Relaxed surfaces of ThZr5N5 (C2/m)

Miller indices refer to the conventional cell with roughly a = 10.5 Å, b = 4.7 Å, c = 6.6 Å, beta = 108.6°. A slab's termination, or an adsorbate's site, needn't be the most stable one. Unless it was free, the lattice is the bulk crystal's, which may come from another functional.

A (010) slab (25 N, 5 Th and 25 Zr atoms), relaxed in r2SCAN:
55
Lattice="6.6193 0 0 -3.2854 9.9812 0 0 0 25.1391" pbc="T T F"
Th 0 0 7.665
N 1.667 4.991 7.702
N 4.929 1.743 7.847
N -1.595 8.238 7.847
N 1.716 1.731 7.86
N 1.618 8.251 7.86
Zr 3.31 0 8.039
Zr 3.291 3.218 8.031
Zr 0.113 3.331 8.015
Zr 3.221 6.65 8.015
Zr 0.043 6.763 8.031
N 0 0 10.069
Zr 1.651 1.67 10.215
Zr 4.992 1.693 10.226
N -0.051 3.231 10.23
Zr -1.643 4.991 10.233
Th 1.667 4.991 10.231
N 3.385 6.75 10.23
Zr -1.658 8.288 10.226
Zr 1.683 8.311 10.215
N 3.399 3.259 10.25
N -0.065 6.722 10.25
Th 0 0 12.57
Zr 3.31 0 12.57
N 1.738 1.723 12.57
N 4.907 1.722 12.57
Zr 3.314 3.23 12.57
Zr 0.024 3.257 12.57
N 1.667 4.991 12.57
Zr 3.309 6.724 12.57
Zr 0.02 6.751 12.57
N -1.573 8.26 12.57
N 1.596 8.259 12.57
Zr 1.651 1.67 14.924
Zr 4.992 1.693 14.913
N -0.051 3.231 14.909
N 3.399 3.259 14.889
Zr -1.643 4.991 14.906
Th 1.667 4.991 14.908
N -0.065 6.722 14.889
N 3.385 6.75 14.909
Zr -1.658 8.288 14.913
Zr 1.683 8.311 14.924
N 0 0 15.07
Zr 3.31 0 17.1
Zr 3.291 3.218 17.108
Zr 0.113 3.331 17.124
Zr 3.221 6.65 17.124
Zr 0.043 6.763 17.108
N 1.716 1.731 17.279
N 4.929 1.743 17.292
N -1.595 8.238 17.292
N 1.618 8.251 17.279
N 1.667 4.991 17.437
Th 0 0 17.475

A (20-1) slab (15 N, 3 Th and 15 Zr atoms), relaxed in r2SCAN with the first 11 atoms held:
33
Lattice="4.7595 0 0 2.3798 7.0308 0 0 0 27.5316" pbc="T T F"
Zr 2.38 2.385 12.509
Th 0 0 12.57
N 2.38 0 12.57
N 4.76 2.444 12.566
N 2.38 4.587 12.574
Zr 4.76 4.646 12.632
N 4.76 4.676 14.816
Zr 4.76 2.331 14.919
Zr 2.38 4.718 14.893
Zr 4.76 6.976 14.946
N 2.38 7.017 15.023
Th 2.38 2.387 7.709
N 4.76 2.368 7.914
N 2.38 4.788 7.916
N 4.76 6.961 7.906
Zr 4.76 4.797 8.134
Zr 2.38 6.93 8.071
N 4.76 0.048 10.144
Zr 2.38 0.098 10.25
N 2.38 2.347 10.184
Zr 4.76 2.341 10.246
Zr 2.38 4.661 10.269
Zr 4.76 0.012 17.21
Th 4.76 4.649 17.244
N 2.38 0.068 17.294
N 4.76 2.213 17.271
Zr 2.38 2.286 17.307
N 2.38 4.658 17.309
Zr 4.76 2.379 19.488
Zr 2.38 4.487 19.522
Zr 4.76 7.029 19.482
N 2.38 2.278 19.603
N 4.76 4.621 19.747

A (201) slab (20 N, 4 Th and 20 Zr atoms), relaxed in r2SCAN with the first 17 atoms held:
44
Lattice="4.7595 0 0 -2.3798 9.673 0 0 0 28.6564" pbc="T T F"
Th 0 0 12.309
N 2.38 0 12.309
Zr 2.38 2.295 12.926
N 0 2.38 12.904
N 2.38 4.579 13.349
Zr 0 4.508 13.392
Zr 2.38 6.838 14.016
Zr 0 9.167 14.64
N 2.38 9.097 14.684
N 2.38 1.623 15.129
Zr 0 1.708 15.107
N 0 4.003 15.724
Th 2.38 4.003 15.724
Zr 0 6.298 16.341
N 2.38 6.382 16.319
Zr 2.38 8.511 16.807
N 0 8.582 16.764
N 2.379 1.323 7.921
Zr 0.001 1.336 7.964
N 0 3.301 8.395
Zr 2.38 3.328 8.632
Th 0 5.694 8.731
N 2.38 5.696 8.947
N -0.001 7.925 9.58
Zr 2.38 7.871 9.663
Zr 2.38 0.395 9.905
N 0 0.508 9.874
Zr 0 2.9 10.681
Zr 2.38 5.142 11.239
N 0 5.151 11.174
N 2.38 7.285 11.727
Zr 0 7.322 11.765
Zr 2.38 1.167 17.363
N 2.379 3.434 18.018
Zr 0 3.511 17.97
Zr 2.38 5.763 18.541
N 0 5.702 18.586
N 2.379 8.091 19.03
Th 0 8.106 19.279
Zr -0.001 0.792 19.418
N 2.38 0.75 19.67
Zr 2.379 2.833 20.034
N 0 2.846 20.219
Zr -0.001 4.847 20.606

A (110) slab (30 N, 6 Th and 30 Zr atoms), relaxed in r2SCAN:
66
Lattice="5.7748 0 0 1.9533 12.675 0 0 0 28.5083" pbc="T T F"
N 1.383 0.398 7.981
Zr 4.745 11.863 8.721
Zr 1.946 2.245 8.758
Zr 0.984 5.404 8.837
Zr 5.828 8.684 8.828
N 2.779 4.228 9.285
N 1.799 7.549 9.334
N 3.703 1.253 9.418
N 6.702 10.476 9.354
Th 3.8 6.322 9.804
Th 7.633 12.642 9.769
Zr 4.745 3.194 9.972
Zr 2.863 9.467 9.969
N 0.942 2.04 10.692
N 4.854 8.401 10.74
N 3.879 11.5 10.714
N 5.81 5.149 10.762
Zr 1.824 4.016 11.445
Zr 6.68 7.147 11.422
Zr 5.665 10.367 11.448
Zr 2.798 0.818 11.453
N 2.926 6.06 12.053
N 6.753 12.393 12.06
Zr 5.817 1.707 12.842
Zr 4.835 4.919 12.815
Zr 3.918 8.053 12.825
Zr 2.903 11.266 12.816
N 1.783 0.6 13.55
N 5.668 6.944 13.534
N 0.886 3.64 13.551
N 4.739 9.984 13.562
Th 1.915 5.747 14.245
Zr 2.858 2.577 14.254
Zr 6.722 8.915 14.254
Th 5.755 12.082 14.263
N 2.93 7.845 14.947
N 4.83 1.515 14.957
N 3.933 4.555 14.958
N 2.001 10.886 14.974
Zr 0.881 0.236 15.693
Zr 5.674 3.448 15.666
Zr 4.766 6.563 15.693
Zr 3.752 9.777 15.683
N 0.916 5.436 16.448
N 4.743 11.77 16.455
Zr 3.892 1.139 17.063
Zr 2.918 4.337 17.055
Zr 2.005 7.463 17.061
Zr 6.764 10.683 17.086
N 5.681 0.006 17.746
N 4.774 3.115 17.816
N 3.791 6.329 17.794
N 2.816 9.429 17.768
Zr 0.971 1.961 18.536
Zr 4.806 8.363 18.539
Th 5.811 5.188 18.74
Th 3.869 11.508 18.704
N 2.013 3.902 19.09
N 2.937 0.927 19.224
N 6.742 7.354 19.154
N 5.87 10.281 19.175
Zr 3.77 2.909 19.75
Zr 1.842 9.146 19.681
Zr 6.685 12.426 19.671
Zr 2.924 5.966 19.787
N 4.333 4.756 20.528

A (311) slab (25 N, 5 Th and 25 Zr atoms), relaxed in r2SCAN with the first 21 atoms held:
55
Lattice="8.1528 0 0 -2.8145 8.4103 0 0 0 27.7426" pbc="T T F"
Zr -0.052 3.346 11.917
N 3.979 3.334 11.877
Zr -0.097 6.594 12.396
N 3.933 6.566 12.377
Zr 2.687 1.555 12.725
N 6.763 1.555 12.725
Zr 2.657 4.927 13.054
N -1.373 4.955 13.072
Zr 2.611 8.175 13.533
N -1.419 8.187 13.572
Th 5.374 3.11 13.871
N 1.2 6.444 14.17
Zr 5.323 6.456 14.21
Zr -0.061 1.294 14.689
N 3.969 1.266 14.67
Zr -0.091 4.666 15.018
N 3.985 4.666 15.018
Zr -0.122 8.037 15.347
N 4.001 8.065 15.365
Zr 2.647 2.875 15.826
N 6.77 2.887 15.865
Zr 5.158 0.52 8.151
N 1.151 3.586 8.442
N 1.294 7.329 8.802
Th -0.077 5.393 9.015
N 3.979 1.829 9.134
Zr -0.037 2.094 9.086
N 6.473 0.341 9.668
Zr 2.649 0.258 9.887
Zr 2.647 3.44 9.983
N 6.785 3.532 10.12
N -1.305 6.744 10.48
Zr 2.627 6.789 10.489
N 1.361 1.909 10.823
Zr 5.418 1.935 10.845
N 1.282 5.097 11.13
Zr 5.444 5.061 11.257
Th 5.311 8.364 11.493
Th 2.581 6.261 16.257
Zr 5.309 1.166 16.506
N 1.3 1.094 16.57
Zr 5.356 4.351 16.846
N 1.279 4.347 16.98
N 1.025 7.841 17.252
Zr 5.253 7.8 17.296
N 4.049 2.645 17.632
Zr -0.074 2.766 17.567
Zr -0.144 5.856 17.973
N 4.121 5.918 18.119
Th 2.609 0.76 18.64
N -1.398 4.221 18.726
Zr 2.881 4.152 18.705
N -1.497 7.274 18.954
Zr 5.483 2.664 19.391
Zr 5.483 5.683 19.638

A (001) slab (10 N, 2 Th and 10 Zr atoms), relaxed in r2SCAN with the first 8 atoms held:
22
Lattice="4.7595 0 0 -2.3798 5.2616 0 0 0 27.1565" pbc="T T F"
N 2.38 2.061 11.908
Zr 0 2.036 11.986
N 0 0.1 12.997
Zr 2.38 0.049 13.068
N 0 3.165 14.088
Th 2.38 3.165 14.088
Zr 0 1.018 15.108
N 2.38 0.968 15.18
Th 2.38 5.16 7.717
N 0 5.077 8.077
Zr 0 3.153 9.02
N 2.38 3.241 8.97
N 0 1.02 9.83
Zr 2.38 1.206 9.859
Zr 2.38 4.231 10.996
Zr 0 4.275 16.166
N 2.38 4.274 16.254
Zr 2.38 2.077 17.377
Zr 2.38 5.186 18.169
N 0 5.227 18.251
Zr 0 3.364 19.103
N 2.38 3.376 19.149

A (100) slab (30 N, 6 Th and 30 Zr atoms), relaxed in r2SCAN with the first 28 atoms held:
66
Lattice="4.7595 0 0 0 13.2385 0 0 0 30.5918" pbc="T T F"
N 0 1.667 12.801
Th 2.38 1.667 12.801
Zr 2.38 4.977 12.801
N 0 8.286 12.801
Th 2.38 8.286 12.801
Zr 2.38 11.596 12.801
Zr 0 0.031 14.537
Zr 0 3.315 14.513
N 2.38 3.398 14.538
N 2.38 6.567 14.538
Zr 0 6.65 14.537
Zr 0 9.934 14.513
N 2.38 10.018 14.538
N 2.38 13.187 14.538
N 0 1.603 16.054
Zr 2.38 1.686 16.078
Zr 2.38 4.97 16.055
N 0 5.053 16.054
N 0 8.222 16.054
Zr 2.38 8.306 16.078
Zr 2.38 11.589 16.055
N 0 11.672 16.054
Zr 0 0.024 17.791
Th 0 3.334 17.791
N 2.38 3.334 17.791
Zr 0 6.644 17.791
Th 0 9.953 17.791
N 2.38 9.953 17.791
Th 0 13.147 7.682
N 2.38 13.15 7.989
Zr 0 3.447 8.111
N 0 1.636 9.388
Zr 2.38 1.662 9.462
N 0 4.949 9.472
N 0 11.718 9.458
N 0 8.299 9.628
Zr 2.38 8.322 9.623
Zr 2.38 11.71 9.609
Zr 2.38 4.866 9.653
Zr 0 6.621 10.948
N 2.38 6.618 10.967
Zr 0 9.968 10.957
N 2.38 9.957 10.98
Zr 0 0.095 11.063
Zr 0 3.263 11.089
N 2.38 3.392 11.125
N 2.38 13.206 11.068
N 0 1.579 19.475
Zr 2.38 1.619 19.455
N 0 11.698 19.514
Zr 2.38 11.686 19.49
N 0 5.079 19.598
N 0 8.196 19.584
Zr 2.38 4.887 19.674
Zr 2.38 8.39 19.666
N 2.38 6.638 20.878
Zr 0 6.664 20.942
Zr 0 3.142 20.963
Zr 0 10.107 20.983
Zr 0 0.011 21.098
N 2.38 3.251 21.092
N 2.38 10.105 21.093
N 2.38 13.232 21.205
Zr 2.38 1.772 22.491
N 0 11.5 22.606
Th 2.38 11.509 22.907

A (110) slab (15 N, 3 Th and 15 Zr atoms), relaxed in r2SCAN with the first 11 atoms held:
33
Lattice="5.7748 0 0 -1.9107 6.3375 0 0 0 27.771" pbc="T T F"
N 2.883 6.042 12.106
Zr -0.936 4.911 12.843
Zr 0.047 1.723 12.853
N 1.812 0.614 13.506
N 0.897 3.648 13.506
Zr 2.858 2.577 14.254
Th 1.903 5.746 14.254
N 4.819 1.507 15.002
N 3.904 4.541 15.002
Zr 0.877 0.244 15.665
Zr -0.106 3.432 15.655
N 1.413 0.397 7.994
Zr 1.973 2.255 8.746
Zr 0.905 5.488 8.709
N 2.823 4.188 9.341
N 3.724 1.251 9.429
Th 3.793 6.31 9.787
Zr 4.778 3.173 10
N 0.978 2.055 10.688
N 0.042 5.155 10.713
Zr 2.815 0.808 11.449
Zr 1.826 4.022 11.438
N 0.888 5.432 16.459
Zr 3.895 1.13 17.074
Zr 2.909 4.34 17.084
N 5.706 0.009 17.726
N 4.765 3.111 17.756
Zr 0.981 2.005 18.556
Th 0.023 5.182 18.706
N 2.907 0.971 19.224
N 2.006 3.937 19.163
Zr 3.779 2.827 19.671
Zr 2.863 6.083 19.66

A (512) slab (40 N, 8 Th and 40 Zr atoms), relaxed in r2SCAN with the first 39 atoms held:
88
Lattice="9.9615 0 0 -3.232 11.1347 0 0 0 28.3218" pbc="T T F"
Th 0 0 12.007
Zr 5.515 3.706 11.951
Zr -1.616 5.567 12.007
Zr 3.932 9.268 11.96
Zr 2.797 1.867 12.054
Zr 1.214 7.429 12.063
N 5.015 1.477 12.623
N 3.282 7.094 12.683
N 6.161 8.935 12.716
N -0.921 10.776 12.748
N 0.578 5.258 12.808
Zr 7.208 1.168 13.424
Zr 2.795 4.869 13.377
Th 5.592 6.736 13.424
Zr 1.146 10.442 13.369
Zr 0.077 3.03 13.48
Zr -1.572 8.603 13.471
N 0.646 8.213 14.041
N 2.145 2.695 14.101
N 5.024 4.536 14.133
N 9.402 0.859 14.225
N 7.903 6.377 14.165
Zr 1.658 0.47 14.795
Th 4.455 2.337 14.842
Zr 0.009 6.043 14.786
Zr 2.839 7.904 14.842
Zr 7.253 4.204 14.889
Zr 5.67 9.765 14.898
N -0.491 3.814 15.458
N -2.224 9.431 15.518
N 3.887 0.137 15.551
N 6.766 1.978 15.583
N 5.033 7.595 15.643
Zr 8.833 1.644 16.204
Zr 7.251 7.206 16.212
Zr 1.702 3.505 16.259
Zr 4.533 5.366 16.315
Th 0.086 9.072 16.259
Zr 2.883 10.939 16.306
Zr -2.13 9.033 8.11
N 7.367 7.126 8.648
N -0.196 8.94 8.715
N 3.081 10.854 8.753
Th 2.162 8.798 8.957
Zr 6.859 4.988 9.387
Zr 4.968 10.461 9.356
Zr -0.594 6.834 9.53
N -2.686 9.961 9.826
N -1.127 4.657 9.863
N 1.732 6.619 9.939
N 4.445 8.441 9.929
N 6.306 2.907 10.038
Th 1.209 4.309 10.424
Zr 5.698 0.841 10.476
Zr 6.531 7.943 10.604
Zr -0.448 9.964 10.648
Zr 8.329 2.619 10.757
Zr 3.838 6.317 10.753
N 6.077 5.774 11.181
N 1.722 9.618 11.23
N 7.647 0.344 11.253
N 0.611 2.291 11.382
N 3.392 4.06 11.395
N -0.439 6.743 16.848
N 3.912 3.259 16.981
N 6.646 5.047 16.992
N 5.105 10.592 16.995
N 2.356 8.749 17.052
Zr 3.42 1.073 17.619
Zr 6.179 2.815 17.644
Zr 1.844 6.485 17.608
Zr 4.422 8.357 17.551
Zr -2.665 10.193 17.654
Th -1.006 4.729 17.839
N 5.594 0.726 18.328
N 8.431 2.391 18.282
N 1.283 4.418 18.394
N 3.903 6.197 18.359
N -0.472 10.047 18.456
Zr 0.779 2.172 18.795
Zr 3.312 3.995 18.889
Zr 5.849 5.892 18.906
Zr 1.679 9.872 18.971
Th 7.939 0.311 19.26
N 0.247 0.143 19.588
N 2.791 1.992 19.764
Zr 4.813 1.561 20.24
Zr -1.008 11.07 20.169
